Relaxed surfaces of Y2Hf2N3 (R-3m)

Miller indices refer to the conventional cell with roughly a = 3.3 Å, c = 32.3 Å. A slab's termination, or an adsorbate's site, needn't be the most stable one. Unless it was free, the lattice is the bulk crystal's, which may come from another functional.

A (0001) slab (2 Hf, 3 N and 2 Y atoms), relaxed in r2SCAN:
7
Lattice="3.3019 0 0 -1.651 2.8595 0 0 0 23.3119" pbc="T T F"
Y 0 0 7.652
N 0 1.906 9.185
Hf 1.651 0.953 10.324
N 0 0 11.656
Hf 0 1.906 12.988
N 1.651 0.953 14.127
Y 0 0 15.66

A (10-17) slab (10 Hf, 15 N and 10 Y atoms), relaxed in r2SCAN:
35
Lattice="3.3019 0 0 -1.651 13.0346 0 0 0 25.9378" pbc="T T F"
Y 1.651 12.533 7.522
N 1.651 1.139 7.799
Hf 0 2.619 8.21
N 1.651 4.181 8.246
Y 0 8.864 8.267
N 1.651 7.178 8.414
Hf 0 5.68 8.511
Y 1.651 0.718 10.212
N 0 2.496 10.305
Hf 1.651 3.991 10.58
N 0 5.637 10.617
Hf 1.651 7.316 10.686
Y 1.651 10.539 10.692
N 0 8.776 10.754
Y 0 2.293 12.703
N 1.651 4.06 12.818
Hf 0 5.541 12.908
N 1.651 7.18 12.969
Hf 0 8.818 13.029
N 1.651 10.3 13.12
Y 0 12.067 13.234
Y 1.651 3.82 15.246
N 0 5.583 15.183
Hf 1.651 7.043 15.251
N 0 8.722 15.32
Hf 1.651 10.368 15.358
N 0 11.863 15.633
Y 0 0.607 15.725
Hf 0 8.679 17.426
N 1.651 7.181 17.524
Y 0 5.495 17.671
N 1.651 10.178 17.692
Hf 0 11.74 17.728
N 0 0.185 18.138
Y 1.651 1.826 18.415

A (1 0 -1 10) slab (10 Hf, 15 N and 10 Y atoms), relaxed in r2SCAN:
35
Lattice="3.3019 0 0 0 14.705 0 0 0 24.8482" pbc="T T F"
Y 0 2.722 7.521
N 1.651 1.096 7.968
Y 0 8.107 8.285
N 1.651 9.767 8.319
N 1.651 12.827 8.292
Hf 0 14.353 8.296
Hf 0 11.292 8.503
Y 1.651 4.811 9.625
N 0 3.071 9.965
Hf 1.651 1.619 10.163
N 0 14.649 10.385
N 0 11.511 10.6
Hf 1.651 13.02 10.629
Y 1.651 9.732 10.783
Y 0 6.749 11.81
N 1.651 4.974 12.036
Hf 0 3.487 12.187
N 1.651 1.854 12.424
Hf 0 0.22 12.661
N 1.651 13.438 12.812
Y 0 11.663 13.038
Y 1.651 8.68 14.065
Hf 1.651 5.392 14.22
N 0 6.901 14.249
N 0 3.764 14.464
Hf 1.651 2.088 14.685
N 0 0.636 14.883
Y 1.651 13.601 15.223
Hf 0 7.12 16.345
N 1.651 8.645 16.53
Hf 0 4.059 16.552
N 1.651 5.585 16.556
Y 0 10.305 16.564
N 1.651 2.611 16.881
Y 0 0.985 17.327

A (0 1 -1 11) slab (10 Hf, 15 N and 10 Y atoms), relaxed in r2SCAN with the first 19 atoms held:
35
Lattice="3.3019 0 0 1.651 15.34 0 0 0 29.8237" pbc="T T F"
Y 3.302 8.211 12.174
Hf 3.302 0.023 12.342
N 1.651 13.089 12.825
Hf 1.651 10.816 13.307
Y 1.651 2.628 13.475
N 1.651 0.212 13.825
N 1.651 8.673 13.912
Y 1.651 6.256 14.261
Hf 3.302 13.409 14.429
N 3.302 11.135 14.912
Hf 3.302 8.861 15.394
Y 3.302 0.674 15.563
N 1.651 13.597 15.912
N 3.302 6.718 15.999
Y 3.302 4.302 16.348
Hf 1.651 11.454 16.517
N 1.651 9.18 16.999
Hf 1.651 6.907 17.482
Y 3.302 14.059 17.65
Y 3.302 12.357 7.92
N 3.302 14.498 8.05
Hf 1.651 14.706 9.249
N 1.651 12.628 9.713
Y 1.651 10.199 10.024
N 3.302 15.018 10.906
Hf 3.302 12.741 11.268
N 3.302 10.603 11.79
N 3.302 11.667 18.034
Hf 3.302 9.529 18.556
N 3.302 7.252 18.918
Y 1.651 12.071 19.8
N 1.651 9.642 20.111
Hf 1.651 7.564 20.575
N 3.302 7.771 21.774
Y 3.302 9.913 21.903
